Relaxed point defects in Mg2GeSeBrCl3 (P-3m1)

Each is one defect in a periodic cell, named by the atoms that it adds and removes. Nearby atoms may have rearranged, and its site needn't be the most stable one. Unless it was free, the lattice is the bulk crystal's, which may come from another functional.

S in place of one Cl atom (Br18Cl53Ge18Mg36SSe18, charge -1), loosely relaxed in r2SCAN+rVV10:
144
Lattice="10.987 0 0 5.4935 9.515 0 0 0 33.5806" pbc="T T T"
Cl 1.849 1.045 1.546
Cl 9.138 1.046 1.546
Cl 5.494 1.052 1.546
Cl 3.665 4.229 1.537
Cl 7.321 4.229 1.538
Cl 10.987 4.248 1.545
Cl 5.493 7.394 1.537
Cl 9.158 7.4 1.544
Cl 12.816 7.399 1.543
Mg 10.987 0.004 2.839
Mg 9.161 3.166 2.84
Mg 12.812 3.165 2.839
Mg 5.492 3.168 2.862
Mg 7.325 6.342 2.862
Mg 10.986 6.34 2.866
Mg 14.647 6.342 2.861
Mg 9.154 9.513 2.867
Mg 12.818 9.512 2.867
Br 3.657 2.115 4.441
Br 7.323 2.115 4.44
Br 10.984 2.11 4.431
Br 5.49 5.282 4.441
Br 9.149 5.278 4.44
Br 12.818 5.277 4.44
Br 7.317 8.452 4.441
Br 10.983 8.453 4.448
Br 14.652 8.452 4.44
Ge 1.842 1.068 7.872
Ge 5.502 1.066 7.868
Ge 9.165 1.068 7.87
Ge 3.671 4.239 7.87
Ge 7.334 4.238 7.873
Ge 10.997 4.236 7.865
Ge 5.504 7.406 7.872
Ge 9.164 7.41 7.868
Ge 12.832 7.411 7.866
Se 0.009 0.008 9.299
Se 3.674 0.008 9.301
Se 7.334 0.009 9.3
Se 1.84 3.183 9.301
Se 5.502 3.18 9.299
Se 9.168 3.182 9.301
Se 3.672 6.352 9.303
Se 7.336 6.353 9.303
Se 11 6.352 9.295
Cl 1.83 1.057 12.554
Cl 5.493 1.057 12.555
Cl 9.156 1.057 12.554
Cl 3.661 4.229 12.554
Cl 7.325 4.229 12.554
Cl 10.987 4.229 12.554
Cl 5.493 7.401 12.553
Cl 9.156 7.399 12.554
Cl 12.818 7.399 12.555
Mg 7.325 -0.001 13.901
Mg 1.83 3.171 13.901
Mg 5.493 3.172 13.901
Mg 9.156 3.171 13.901
Mg 3.662 6.343 13.901
Mg 7.323 6.344 13.901
Mg 10.986 6.342 13.902
Mg 5.493 9.514 13.901
Mg 9.154 9.514 13.901
Cl 3.661 2.114 15.249
Cl 7.323 2.114 15.249
Cl 10.986 2.113 15.25
Cl 9.153 5.285 15.249
Cl 12.818 5.285 15.25
Cl 10.986 8.457 15.249
Cl 14.649 8.456 15.25
Cl 5.492 5.285 15.251
Cl 7.323 8.456 15.25
Cl 1.832 1.059 18.327
Cl 5.495 1.057 18.328
Cl 9.157 1.059 18.327
Cl 3.662 4.231 18.327
Cl 7.328 4.231 18.327
Cl 10.988 4.231 18.326
Cl 5.495 7.402 18.327
Cl 9.158 7.402 18.327
Cl 12.818 7.402 18.327
Mg 0.001 0.001 19.693
Mg 3.662 0 19.694
Mg 7.326 0 19.694
Mg 1.831 3.172 19.693
Mg 5.494 3.172 19.692
Mg 9.158 3.172 19.693
Mg 3.663 6.345 19.693
Mg 7.326 6.344 19.694
Mg 10.988 6.344 19.694
Cl 3.662 2.115 21.023
Cl 7.326 2.115 21.023
Cl 10.988 2.114 21.025
Cl 5.494 5.286 21.021
Cl 9.156 5.286 21.025
Cl 12.818 5.286 21.024
Cl 7.325 8.459 21.024
Cl 10.987 8.458 21.026
Cl 14.651 8.459 21.025
Se 5.484 3.157 24.279
Se 9.149 3.162 24.308
Se 12.809 3.163 24.31
Se 7.311 6.329 24.269
Se 10.974 6.335 24.312
Se 14.636 6.333 24.272
Se 9.145 9.504 24.31
Se 12.81 9.507 24.312
Se 16.472 9.511 24.307
Ge 3.661 2.111 25.73
Ge 7.309 2.116 25.73
Ge 10.979 2.107 25.744
Ge 5.481 5.277 25.698
Ge 9.13 5.284 25.725
Ge 12.818 5.283 25.726
Ge 7.312 8.427 25.722
Ge 10.977 8.449 25.739
Ge 14.648 8.431 25.723
Br 1.861 1.051 29.069
Br 5.507 1.067 29.088
Br 9.148 1.052 29.072
Br 10.999 4.255 29.069
Br 9.162 7.4 29.078
Br 12.834 7.401 29.082
Br 3.656 4.223 29.159
Br 7.357 4.221 29.163
Br 5.506 7.429 29.165
Mg 3.656 0.007 30.644
Mg 7.35 0.008 30.647
Mg 10.995 6.33 30.642
Mg 5.503 3.173 30.683
Mg 3.669 6.347 30.68
Mg 7.34 6.348 30.68
Mg 10.995 0.127 30.783
Mg 9.271 3.111 30.784
Mg 12.722 3.112 30.782
Cl 3.725 2.083 32.025
Cl 7.279 2.084 32.027
Cl 5.504 5.291 32.049
Cl 9.166 5.345 32.025
Cl 12.825 5.348 32.023
Cl 7.382 8.43 32.025
Cl 14.608 8.428 32.028
Cl 10.996 8.46 31.981
S 10.997 2.118 32.097

S in place of one Cl atom (Br18Cl53Ge18Mg36SSe18, charge +1), relaxed in r2SCAN+rVV10:
144
Lattice="10.987 0 0 5.4935 9.515 0 0 0 33.5806" pbc="T T T"
Cl 1.819 1.04 1.507
Cl 5.48 1.04 1.507
Cl 9.143 1.04 1.505
Cl 3.649 4.21 1.507
Cl 7.311 4.211 1.506
Cl 10.974 4.21 1.506
Cl 5.481 7.383 1.507
Cl 9.143 7.382 1.505
Cl 12.806 7.383 1.505
Mg 5.48 3.154 2.866
Mg 9.143 3.153 2.864
Mg 12.805 3.154 2.865
Mg 7.312 6.325 2.864
Mg 10.975 6.325 2.863
Mg 14.636 6.325 2.865
Mg 9.143 9.496 2.864
Mg 12.806 9.497 2.864
Mg 16.468 9.498 2.864
Br 3.649 2.095 4.42
Br 7.311 2.096 4.42
Br 10.973 2.096 4.42
Br 5.48 5.268 4.42
Br 9.143 5.267 4.419
Br 12.804 5.268 4.42
Br 7.311 8.439 4.419
Br 10.974 8.439 4.418
Br 14.636 8.439 4.419
Ge 1.862 1.088 7.926
Ge 5.526 1.086 7.929
Ge 9.186 1.086 7.928
Ge 3.691 4.265 7.927
Ge 7.355 4.26 7.924
Ge 11.019 4.263 7.925
Ge 5.521 7.431 7.927
Ge 9.188 7.432 7.927
Ge 12.849 7.433 7.931
Se 0.032 0.032 9.342
Se 3.694 0.032 9.342
Se 7.357 0.032 9.346
Se 1.862 3.204 9.341
Se 5.524 3.204 9.338
Se 9.187 3.204 9.338
Se 3.693 6.375 9.346
Se 7.355 6.375 9.34
Se 11.018 6.375 9.344
Cl 1.86 1.081 12.594
Cl 5.523 1.082 12.594
Cl 9.187 1.079 12.594
Cl 7.354 4.25 12.595
Cl 11.018 4.249 12.595
Cl 3.692 4.25 12.599
Cl 5.522 7.423 12.596
Cl 9.185 7.423 12.592
Cl 12.85 7.422 12.594
Mg 0.031 0.023 13.944
Mg 3.692 0.022 13.94
Mg 7.356 0.023 13.94
Mg 1.86 3.193 13.947
Mg 5.524 3.193 13.946
Mg 9.187 3.193 13.944
Mg 3.692 6.366 13.946
Mg 7.355 6.366 13.941
Mg 11.016 6.365 13.939
Cl 3.693 2.135 15.302
Cl 7.36 2.136 15.301
Cl 11.017 2.136 15.304
Cl 5.527 5.31 15.302
Cl 9.188 5.31 15.297
Cl 12.846 5.31 15.301
Cl 7.358 8.482 15.298
Cl 11.019 8.481 15.294
Cl 14.681 8.485 15.3
Cl 5.699 1.163 18.408
Cl 3.824 4.339 18.415
Cl 9.318 7.508 18.413
Cl 12.998 7.549 18.408
Cl 1.972 1.16 18.505
Cl 7.534 4.331 18.466
Cl 11.132 4.32 18.507
Cl 5.671 7.558 18.468
Cl 9.454 1.246 18.652
Mg 3.85 0.106 19.737
Mg 5.675 3.286 19.726
Mg 3.837 6.467 19.729
Mg 11.159 6.476 19.738
Mg 7.512 0.123 19.788
Mg 2.023 3.296 19.81
Mg 7.483 6.451 19.756
Mg 0.23 0.087 19.975
Mg 9.331 3.351 19.973
Cl 3.895 2.208 21.107
Cl 5.643 5.387 21.115
Cl 13.001 5.462 21.107
Cl 11.156 8.571 21.116
Cl 7.444 2.222 21.173
Cl 9.305 5.478 21.182
Cl 7.555 8.514 21.184
Cl 14.787 8.531 21.174
S 11.324 2.318 21.454
Se 12.31 2.852 23.554
Se 5.286 3.017 24.215
Se 14.435 6.213 24.197
Se 8.871 3.08 24.273
Se 10.72 6.339 24.275
Se 9.039 9.238 24.281
Se 16.278 9.272 24.284
Se 7.095 6.185 24.385
Se 12.665 9.407 24.365
Ge 3.265 2.004 25.214
Ge 12.555 4.949 25.197
Ge 10.805 1.991 25.465
Ge 5.202 5.103 25.712
Ge 7.095 2.017 25.752
Ge 8.968 5.153 25.761
Ge 7.139 8.319 25.769
Ge 14.463 8.264 25.751
Ge 10.874 8.362 25.826
Br 1.767 1.017 29.022
Br 5.416 1.019 29.017
Br 9.094 1.018 29.004
Br 3.588 4.184 29.023
Br 7.252 4.196 29.042
Br 10.925 4.189 29.021
Br 12.75 7.347 29.023
Br 5.431 7.351 29.044
Br 9.085 7.357 29.049
Mg 5.422 3.13 30.609
Mg 9.092 3.132 30.597
Mg 12.75 3.129 30.603
Mg 7.258 6.302 30.635
Mg 10.92 6.296 30.614
Mg 14.582 6.297 30.612
Mg 9.086 9.476 30.613
Mg 12.752 9.474 30.588
Mg 16.416 9.474 30.601
Cl 3.595 2.075 31.939
Cl 7.262 2.067 31.924
Cl 10.918 2.071 31.928
Cl 5.421 5.238 31.948
Cl 9.094 5.237 31.947
Cl 12.753 5.242 31.939
Cl 7.256 8.424 31.947
Cl 10.928 8.421 31.93
Cl 14.578 8.422 31.926

S in place of one Cl atom (Br18Cl53Ge18Mg36SSe18, atomic moments summing to 0.6 μB), loosely relaxed in r2SCAN+rVV10:
144
Lattice="10.987 0 0 5.4935 9.515 0 0 0 33.5806" pbc="T T T"
Cl 1.819 1.038 1.486
Cl 5.481 1.039 1.485
Cl 9.143 1.038 1.484
Cl 3.651 4.21 1.487
Cl 7.311 4.21 1.486
Cl 10.974 4.21 1.487
Cl 5.48 7.382 1.486
Cl 9.143 7.382 1.484
Cl 12.806 7.382 1.484
Mg 1.82 3.152 2.841
Mg 5.481 3.152 2.841
Mg 9.143 3.151 2.84
Mg 7.312 6.325 2.84
Mg 10.974 6.326 2.839
Mg 14.637 6.324 2.84
Mg 9.144 9.496 2.84
Mg 12.806 9.496 2.839
Mg 16.468 9.496 2.84
Br 3.65 2.093 4.395
Br 7.311 2.094 4.394
Br 10.975 2.095 4.394
Br 5.481 5.267 4.394
Br 9.143 5.266 4.393
Br 12.804 5.267 4.394
Br 7.311 8.439 4.394
Br 10.975 8.439 4.394
Br 14.636 8.438 4.394
Ge 1.864 1.09 7.917
Ge 5.527 1.086 7.92
Ge 9.187 1.09 7.919
Ge 3.691 4.265 7.92
Ge 7.357 4.261 7.918
Ge 11.022 4.262 7.919
Ge 5.523 7.431 7.919
Ge 9.188 7.435 7.92
Ge 12.851 7.435 7.921
Se 0.033 0.033 9.343
Se 3.695 0.033 9.347
Se 7.359 0.034 9.349
Se 1.864 3.204 9.345
Se 5.525 3.204 9.342
Se 9.19 3.205 9.344
Se 3.694 6.377 9.348
Se 7.357 6.377 9.345
Se 11.02 6.377 9.344
Cl 1.867 1.084 12.605
Cl 5.53 1.085 12.606
Cl 9.195 1.084 12.605
Cl 3.699 4.255 12.608
Cl 7.363 4.255 12.608
Cl 11.024 4.254 12.604
Cl 5.53 7.427 12.605
Cl 9.192 7.426 12.603
Cl 12.857 7.427 12.605
Mg 0.038 0.027 13.963
Mg 3.698 0.025 13.959
Mg 7.364 0.027 13.958
Mg 1.867 3.197 13.963
Mg 5.531 3.199 13.963
Mg 9.196 3.197 13.963
Mg 3.701 6.371 13.962
Mg 7.361 6.371 13.962
Mg 11.024 6.368 13.959
Cl 3.7 2.14 15.305
Cl 7.366 2.141 15.307
Cl 11.026 2.139 15.31
Cl 5.532 5.314 15.311
Cl 9.193 5.314 15.305
Cl 12.857 5.314 15.305
Cl 7.363 8.485 15.307
Cl 11.026 8.486 15.301
Cl 14.689 8.487 15.307
Cl 1.977 1.138 18.443
Cl 5.656 1.156 18.402
Cl 3.792 4.323 18.436
Cl 11.115 4.341 18.445
Cl 9.296 7.499 18.402
Cl 12.97 7.518 18.402
Cl 9.353 1.19 18.524
Cl 7.5 4.32 18.465
Cl 5.642 7.537 18.465
Mg 3.809 0.099 19.741
Mg 5.643 3.274 19.746
Mg 11.131 6.449 19.742
Mg 3.809 6.45 19.749
Mg 7.486 0.111 19.765
Mg 1.94 3.251 19.834
Mg 7.462 6.443 19.759
Mg 0.18 0.14 19.941
Mg 9.351 3.286 19.942
Cl 3.857 2.191 21.115
Cl 5.623 5.378 21.125
Cl 12.966 5.441 21.115
Cl 11.13 8.559 21.098
Cl 7.413 2.2 21.151
Cl 9.282 5.459 21.156
Cl 7.52 8.511 21.157
Cl 14.752 8.52 21.152
S 11.198 2.253 21.284
Se 12.526 2.974 23.876
Se 5.327 3.053 24.223
Se 8.949 3.082 24.233
Se 14.487 6.219 24.213
Se 16.32 9.335 24.242
Se 7.151 6.214 24.306
Se 10.799 6.297 24.278
Se 9.046 9.326 24.276
Se 12.679 9.409 24.3
Ge 3.378 2.039 25.432
Ge 12.642 5.029 25.433
Ge 10.838 2.004 25.521
Ge 7.153 2.02 25.693
Ge 5.294 5.15 25.681
Ge 8.996 5.165 25.702
Ge 7.166 8.334 25.704
Ge 14.499 8.307 25.695
Ge 10.878 8.365 25.764
Br 5.407 1.013 29.046
Br 9.081 1.011 29.041
Br 12.739 7.342 29.049
Br 1.752 1.004 29.058
Br 3.584 4.181 29.057
Br 7.242 4.187 29.066
Br 10.906 4.181 29.055
Br 5.419 7.345 29.066
Br 9.072 7.349 29.065
Mg 5.414 3.122 30.623
Mg 9.075 3.122 30.615
Mg 12.738 3.123 30.617
Mg 7.246 6.294 30.637
Mg 10.906 6.292 30.622
Mg 14.571 6.294 30.624
Mg 9.077 9.465 30.622
Mg 12.74 9.467 30.602
Mg 16.398 9.463 30.617
Cl 3.584 2.065 31.962
Cl 7.247 2.058 31.956
Cl 10.906 2.063 31.955
Cl 5.411 5.233 31.97
Cl 9.08 5.233 31.968
Cl 12.74 5.238 31.962
Cl 7.245 8.415 31.966
Cl 10.916 8.411 31.955
Cl 14.562 8.413 31.957
